Relaxed crystal structures

AgSbO3 (P-1), relaxed in r2SCAN:
{"group": "P-1", "cell": {"a": 5.332, "b": 5.368, "c": 6.526, "alpha": 86.28, "beta": 65.82, "gamma": 119.89}, "sites": [["Ag", "2i", 0.2881, 0.6644, 0.0847], ["Sb", "2i", 0.673, 0.8356, 0.4896], ["O", "2i", 0.8494, 0.7979, 0.7021], ["O", "2i", 0.4779, 0.0268, 0.6985], ["O", "2i", 0.243, 0.4195, 0.6988]]}
